Relaxed point defects in Cd5S12Li12Hg (C2)

Each is one defect in a periodic cell, named by the atoms that it adds and removes. Nearby atoms may have rearranged, and its site needn't be the most stable one. Unless it was free, the lattice is the bulk crystal's, which may come from another functional.

Cd in place of one S atom (Cd41Hg8Li96S95, charge +1, atomic moments summing to 0.5 μB), loosely relaxed in r2SCAN+rVV10:
240
Lattice="0 -11.5415 0 11.4465 -5.7708 0.1035 -0.2532 0 35.2342" pbc="T T T"
S 4.273 -12.983 1.526
S 1.416 -10.093 1.491
S 7.162 -10.11 1.544
S 4.278 -7.201 1.518
S 1.421 -4.334 1.487
S 10.022 -13.007 1.609
S 9.991 -7.212 1.571
S 7.124 -4.317 1.553
Cd 5.689 -14.415 3.025
Cd 2.822 -11.541 2.985
Cd -0.001 -8.68 3.016
Cd 5.714 -8.65 2.977
Cd 11.403 -8.68 3.042
Cd 8.542 -5.768 3.034
Cd 2.851 -5.746 2.989
Cd 8.561 -11.556 3.052
S 4.239 -10.063 4.514
S 1.421 -7.19 4.523
S 1.345 -1.436 4.491
S 9.953 -15.889 4.604
S 7.101 -12.98 4.583
S 9.966 -10.099 4.589
S 7.102 -7.215 4.556
S 4.258 -4.312 4.556
Cd 5.684 -11.488 6.011
Cd 8.453 -8.722 6.05
Cd 5.766 -5.684 6.039
Cd 2.723 -2.935 5.981
Cd 8.545 -14.407 6.076
Cd 11.379 -11.541 6.091
Cd 2.987 -8.41 6.051
Cd 11.154 -5.937 6.128
Cd 2.069 -10.786 7.078
S 4.044 -12.829 7.598
S 1.348 -4.34 7.615
S 10.014 -13.035 7.685
S 7.07 -10.138 7.679
S 9.804 -7.333 7.739
S 4.361 -7.079 7.69
S 7.084 -4.244 7.686
Li 5.593 -14.355 8.904
Li 8.536 -11.58 8.927
Li -0.057 -8.676 8.897
Li 5.709 -8.609 8.922
Li 8.462 -5.774 8.938
Li 2.812 -5.734 8.891
Li 11.306 -8.736 8.97
Li 2.974 -8.558 9.042
Li -0.065 -5.806 9.022
Li 2.698 -2.93 9.043
Li 8.518 -14.426 9.101
Li 5.684 -11.483 9.078
Li 11.266 -5.964 9.12
Li 5.692 -5.68 9.123
Li 8.456 -8.719 9.156
Li 2.987 -11.766 9.416
S 1.378 -7.266 10.319
S 9.979 -15.894 10.394
S 7.052 -12.98 10.4
S 4.217 -10.087 10.44
S 7.065 -7.204 10.446
S 4.19 -4.28 10.391
S 1.314 -1.466 10.416
S 9.928 -10.137 10.453
Li 8.483 -11.552 11.834
Li 2.757 -8.653 11.842
Li 5.64 -8.642 11.842
Li 2.77 -5.777 11.775
Li 8.498 -5.782 11.834
Li 2.768 -2.892 11.847
Li 5.629 -2.88 11.811
Li 8.492 -14.428 11.855
Li 11.359 -14.445 11.866
Li 11.353 -11.563 11.89
Li 5.641 -11.545 11.871
Li 8.491 -8.655 11.891
Li 11.329 -8.692 11.889
Li 5.62 -5.758 11.856
Li 11.345 -5.763 11.921
Li 2.743 -11.53 11.959
S 4.192 -12.981 13.231
S 9.92 -13 13.242
S 1.321 -10.092 13.217
S 7.057 -10.102 13.241
S 4.188 -7.208 13.209
S 1.33 -4.347 13.177
S 7.061 -4.324 13.218
S 9.917 -7.216 13.265
Li -0.049 -8.607 14.611
Li -0.044 -5.823 14.598
Li 2.818 -5.727 14.622
Li -0.044 -2.851 14.597
Li 2.816 -2.941 14.639
Li -0.05 -0.055 14.625
Li 8.542 -14.476 14.671
Li 5.686 -14.383 14.652
Li 5.687 -11.58 14.674
Li 2.821 -11.497 14.694
Li 8.546 -11.503 14.665
Li 2.823 -8.693 14.651
Li 8.542 -8.703 14.691
Li 5.683 -8.605 14.651
Li 5.683 -5.813 14.652
Li 8.54 -5.723 14.668
S 7.159 -12.989 15.927
S 4.301 -10.086 15.919
S 10.013 -10.109 15.948
S 1.425 -7.208 15.879
S 7.153 -7.207 15.923
S 4.293 -4.331 15.899
S 1.423 -1.46 15.88
S 10.007 -15.87 15.95
Hg -0.114 -7.212 17.644
Hg -0.113 -1.455 17.648
Hg 8.469 -15.873 17.716
Hg 5.617 -12.992 17.692
Hg 2.759 -10.086 17.684
Hg 8.472 -10.11 17.714
Hg 5.615 -7.212 17.691
Hg 2.753 -4.334 17.666
S 4.04 -12.982 19.403
S 1.174 -10.097 19.385
S 6.901 -10.098 19.432
S 4.038 -7.214 19.404
S 1.176 -4.326 19.379
S 6.897 -4.326 19.434
S 9.759 -12.983 19.462
S 9.758 -7.212 19.465
Li 8.371 -14.475 20.735
Li 5.509 -14.375 20.719
Li 5.511 -11.589 20.707
Li 2.649 -11.491 20.693
Li 8.371 -11.49 20.746
Li 2.648 -8.703 20.686
Li 8.372 -8.705 20.736
Li 5.511 -8.606 20.717
Li 5.509 -5.819 20.708
Li 2.648 -5.72 20.691
Li 8.37 -5.719 20.746
Li 2.649 -2.933 20.68
Li 11.232 -14.375 20.773
Li 11.233 -11.588 20.761
Li 11.233 -8.606 20.773
Li 11.232 -5.819 20.763
S 9.861 -15.869 22.149
S 7 -12.983 22.122
S 4.139 -10.098 22.095
S 9.862 -10.098 22.149
S 1.277 -7.212 22.071
S 6.999 -7.213 22.122
S 4.138 -4.328 22.095
S 1.277 -1.443 22.07
Li 5.567 -14.43 23.543
Li 8.429 -14.421 23.529
Li -0.156 -11.537 23.452
Li 2.705 -11.545 23.517
Li 5.567 -11.537 23.503
Li -0.156 -8.659 23.493
Li 2.706 -8.651 23.478
Li 5.567 -8.659 23.543
Li 8.429 -8.651 23.529
Li -0.156 -5.766 23.452
Li 2.705 -5.773 23.517
Li 5.567 -5.766 23.503
Li -0.156 -2.888 23.493
Li 2.705 -2.881 23.476
Li 8.428 -11.544 23.57
Li 8.428 -5.773 23.57
S 4.127 -12.984 24.908
S 1.266 -10.098 24.882
S 6.989 -10.098 24.934
S 4.127 -7.213 24.908
S 1.265 -4.327 24.882
S 6.989 -4.327 24.934
S 9.85 -12.983 24.961
S 9.85 -7.212 24.961
Li -0.174 -11.542 26.198
Li 5.549 -11.543 26.248
Li 2.688 -8.657 26.222
Li -0.174 -5.772 26.197
Li 5.549 -5.771 26.248
Li 2.688 -2.887 26.222
Li 8.411 -14.428 26.275
Li 8.411 -8.657 26.275
Li 5.548 -14.426 26.415
Li 2.686 -11.542 26.389
Li 8.409 -11.541 26.442
Li -0.176 -8.656 26.363
Li 5.548 -8.656 26.415
Li 2.686 -5.771 26.389
Li 8.41 -5.77 26.442
Li -0.175 -2.885 26.363
S 1.245 -7.214 27.632
S 1.245 -1.444 27.633
S 9.831 -15.87 27.712
S 6.968 -12.984 27.685
S 4.107 -10.099 27.658
S 9.83 -10.098 27.71
S 6.968 -7.214 27.685
S 4.106 -4.328 27.657
Cd -0.199 -11.541 29.195
Cd 5.527 -11.539 29.245
Cd 2.66 -8.658 29.219
Cd -0.198 -5.769 29.193
Cd 5.524 -5.769 29.246
Cd 2.667 -2.883 29.22
Cd 8.386 -14.426 29.271
Cd 8.387 -8.655 29.272
S 4.082 -12.981 30.736
S 1.217 -10.099 30.71
S 4.075 -7.214 30.733
S 1.221 -4.324 30.707
S 9.801 -12.986 30.787
S 6.946 -10.101 30.763
S 9.804 -7.213 30.79
S 6.947 -4.326 30.76
Cd 5.505 -14.423 32.244
Cd 2.636 -11.537 32.218
Cd -0.228 -8.658 32.189
Cd 5.496 -8.656 32.243
Cd 2.633 -5.769 32.221
Cd -0.226 -2.889 32.194
Cd 8.361 -11.543 32.274
Cd 8.359 -5.766 32.271
S 1.186 -7.218 33.719
S 4.054 -4.321 33.745
S 1.191 -1.44 33.72
S 9.774 -15.863 33.799
S 6.924 -12.991 33.78
S 4.053 -10.1 33.751
S 9.789 -10.112 33.808
S 6.915 -7.211 33.776
Cd 5.474 -11.545 35.247
Cd 2.611 -8.651 35.218
Cd 5.472 -5.761 35.243
Cd 2.608 -2.886 35.218
Cd 8.34 -14.425 35.29
Cd 11.192 -11.564 35.314
Cd 8.337 -8.66 35.263
Cd 11.188 -5.77 35.298

Cd in place of one Li atom (Cd41Hg8Li95S96, charge +1), loosely relaxed in r2SCAN+rVV10:
240
Lattice="0 -11.5415 0 11.4465 -5.7708 0.1035 -0.2532 0 35.2342" pbc="T T T"
S 4.271 -12.983 1.527
S 1.421 -10.099 1.514
S 4.284 -7.217 1.54
S 1.419 -4.334 1.501
S 9.998 -12.985 1.586
S 7.146 -10.098 1.558
S 9.999 -7.207 1.583
S 7.137 -4.324 1.564
Cd 2.839 -11.538 3.006
Cd 5.71 -8.658 3.027
Cd 2.839 -5.765 3
Cd 5.679 -2.884 3.026
Cd 11.419 -14.426 3.077
Cd 8.553 -11.544 3.055
Cd 11.42 -8.656 3.064
Cd 8.552 -5.774 3.054
S 4.272 -10.106 4.53
S 1.386 -7.214 4.523
S 1.403 -1.461 4.502
S 9.976 -15.867 4.603
S 7.092 -12.972 4.555
S 9.957 -10.076 4.58
S 7.115 -7.213 4.576
S 4.25 -4.332 4.551
Cd -0.001 -5.687 5.947
Cd 8.447 -14.472 6.025
Cd 2.889 -8.603 5.972
Cd 5.671 -5.769 6.046
Cd 2.831 -2.866 6.034
Cd 5.667 -11.539 6.072
Cd 8.507 -8.671 6.086
Cd 11.346 -5.852 6.05
S 1.472 -10.203 7.523
S 9.845 -12.878 7.602
S 4.239 -7.214 7.646
S 1.369 -4.318 7.618
S 4.221 -12.976 7.652
S 7.093 -10.108 7.677
S 9.946 -7.223 7.696
S 7.077 -4.327 7.673
Cd 11.372 -14.425 8.852
Li 5.673 -8.657 8.92
Li 8.48 -5.799 8.918
Li 2.814 -5.743 8.866
Li 5.62 -2.885 8.92
Li 2.818 -11.571 8.961
Li 8.474 -11.51 9.014
Li 2.879 -8.662 9.04
Li 11.37 -8.655 8.976
Li 8.41 -14.423 9.093
Li 5.645 -11.542 9.08
Li 11.369 -11.453 9.118
Li 8.508 -8.663 9.107
Li 11.371 -5.857 9.116
Li 5.645 -5.771 9.085
Li 2.784 -2.879 9.056
S 9.91 -15.884 10.44
S 7.061 -12.982 10.427
S 4.211 -10.099 10.4
S 1.359 -7.199 10.359
S 7.072 -7.212 10.414
S 4.2 -4.328 10.388
S 1.343 -1.442 10.374
S 9.928 -10.097 10.453
Li 2.771 -11.547 11.801
Li 2.789 -8.674 11.834
Li 5.635 -8.656 11.811
Li 5.626 -5.766 11.839
Li 2.798 -5.736 11.813
Li 2.764 -2.876 11.822
Li 5.615 -2.889 11.811
Li -0.076 -0.015 11.81
Li 8.461 -14.398 11.889
Li 11.348 -14.429 11.92
Li 5.625 -11.537 11.854
Li 8.479 -11.539 11.854
Li 11.327 -11.515 11.916
Li 8.487 -8.655 11.873
Li 11.349 -8.657 11.867
Li 8.451 -5.811 11.867
S 4.19 -12.984 13.204
S 1.327 -10.094 13.176
S 7.054 -10.096 13.23
S 4.188 -7.21 13.196
S 9.915 -7.207 13.25
S 1.33 -4.331 13.174
S 7.056 -4.328 13.222
S 9.917 -12.986 13.254
Li 5.678 -14.378 14.643
Li 2.819 -11.497 14.626
Li 2.818 -8.695 14.635
Li -0.044 -8.609 14.616
Li 5.679 -8.609 14.643
Li -0.042 -5.813 14.613
Li 2.817 -5.724 14.627
Li 2.819 -2.929 14.63
Li -0.045 -2.838 14.592
Li -0.047 -0.043 14.609
Li 8.54 -14.474 14.687
Li 5.678 -11.585 14.655
Li 8.538 -11.491 14.677
Li 8.538 -8.698 14.679
Li 5.678 -5.814 14.65
Li 8.541 -5.722 14.679
S 10.011 -15.869 15.95
S 7.15 -12.984 15.918
S 4.288 -10.095 15.893
S 10.011 -10.094 15.943
S 1.429 -7.21 15.875
S 7.147 -7.21 15.915
S 4.29 -4.327 15.892
S 1.425 -1.442 15.866
Hg -0.108 -7.215 17.644
Hg -0.109 -1.448 17.637
Hg 8.476 -15.872 17.719
Hg 5.615 -12.988 17.689
Hg 2.753 -10.101 17.664
Hg 8.475 -10.099 17.714
Hg 5.613 -7.214 17.688
Hg 2.755 -4.33 17.663
S 4.042 -12.985 19.406
S 1.179 -10.098 19.381
S 6.904 -10.099 19.433
S 4.042 -7.214 19.407
S 1.18 -4.329 19.38
S 6.902 -4.328 19.435
S 9.763 -12.985 19.461
S 9.764 -7.214 19.459
Li 8.374 -14.477 20.739
Li 5.513 -14.377 20.722
Li 5.513 -11.59 20.71
Li 2.652 -11.492 20.694
Li 8.374 -11.492 20.747
Li 2.652 -8.705 20.684
Li 8.375 -8.705 20.737
Li 5.514 -8.607 20.72
Li 5.513 -5.82 20.712
Li 2.652 -5.722 20.694
Li 8.374 -5.722 20.748
Li 2.652 -2.935 20.684
Li 11.236 -14.378 20.774
Li 11.236 -11.59 20.763
Li 11.236 -8.607 20.772
Li 11.236 -5.82 20.762
S 7.002 -12.985 22.128
S 4.141 -10.1 22.101
S 1.279 -7.214 22.075
S 7.002 -7.215 22.127
S 4.141 -4.329 22.101
S 1.279 -1.444 22.074
S 9.864 -15.871 22.153
S 9.864 -10.099 22.153
Li 5.568 -14.431 23.549
Li 8.43 -14.423 23.535
Li -0.155 -11.539 23.457
Li 2.707 -11.546 23.522
Li 5.569 -11.538 23.509
Li -0.155 -8.66 23.497
Li 2.707 -8.653 23.482
Li 5.568 -8.66 23.549
Li 8.431 -8.653 23.535
Li -0.155 -5.767 23.457
Li 2.706 -5.775 23.523
Li 5.569 -5.767 23.509
Li -0.155 -2.889 23.497
Li 2.707 -2.882 23.482
Li 8.43 -11.545 23.575
Li 8.43 -5.775 23.576
S 4.128 -12.985 24.918
S 1.266 -10.1 24.892
S 6.99 -10.099 24.944
S 4.128 -7.214 24.918
S 1.266 -4.329 24.892
S 6.99 -4.328 24.945
S 9.851 -12.985 24.97
S 9.851 -7.214 24.971
Li -0.174 -11.543 26.207
Li 2.688 -8.658 26.232
Li -0.174 -5.772 26.207
Li 2.688 -2.888 26.232
Li 8.411 -14.428 26.285
Li 5.55 -11.544 26.258
Li 8.411 -8.658 26.284
Li 5.549 -5.773 26.258
Li 5.549 -14.428 26.425
Li 2.686 -11.543 26.398
Li -0.175 -8.657 26.372
Li 5.548 -8.657 26.425
Li 2.686 -5.772 26.398
Li -0.175 -2.886 26.372
Li 8.41 -11.542 26.451
Li 8.41 -5.771 26.451
S 1.244 -7.215 27.645
S 1.245 -1.445 27.646
S 9.83 -15.87 27.724
S 6.969 -12.985 27.698
S 4.107 -10.1 27.671
S 9.83 -10.099 27.724
S 6.969 -7.215 27.697
S 4.106 -4.329 27.671
Cd -0.198 -11.541 29.208
Cd 2.661 -8.658 29.233
Cd -0.197 -5.77 29.208
Cd 2.663 -2.886 29.234
Cd 8.386 -14.427 29.286
Cd 5.525 -11.542 29.26
Cd 8.386 -8.656 29.285
Cd 5.526 -5.77 29.26
S 1.217 -10.099 30.731
S 1.221 -4.327 30.733
S 4.079 -12.987 30.757
S 9.802 -12.986 30.811
S 6.946 -10.099 30.783
S 4.078 -7.213 30.756
S 9.802 -7.214 30.808
S 6.945 -4.328 30.786
Cd 2.636 -11.541 32.241
Cd -0.227 -8.657 32.213
Cd 2.635 -5.771 32.242
Cd -0.226 -2.887 32.212
Cd 5.5 -14.427 32.267
Cd 8.358 -11.543 32.295
Cd 5.497 -8.656 32.267
Cd 8.36 -5.769 32.293
S 1.189 -7.215 33.739
S 1.191 -1.445 33.737
S 9.772 -15.864 33.817
S 6.916 -12.989 33.792
S 4.052 -10.101 33.769
S 9.781 -10.102 33.817
S 6.915 -7.209 33.792
S 4.055 -4.329 33.768
Cd -0.25 -11.538 35.215
Cd 2.611 -8.655 35.244
Cd -0.253 -5.775 35.215
Cd 2.605 -2.887 35.238
Cd 8.327 -14.428 35.293
Cd 5.474 -11.544 35.27
Cd 8.334 -8.656 35.292
Cd 5.472 -5.772 35.272
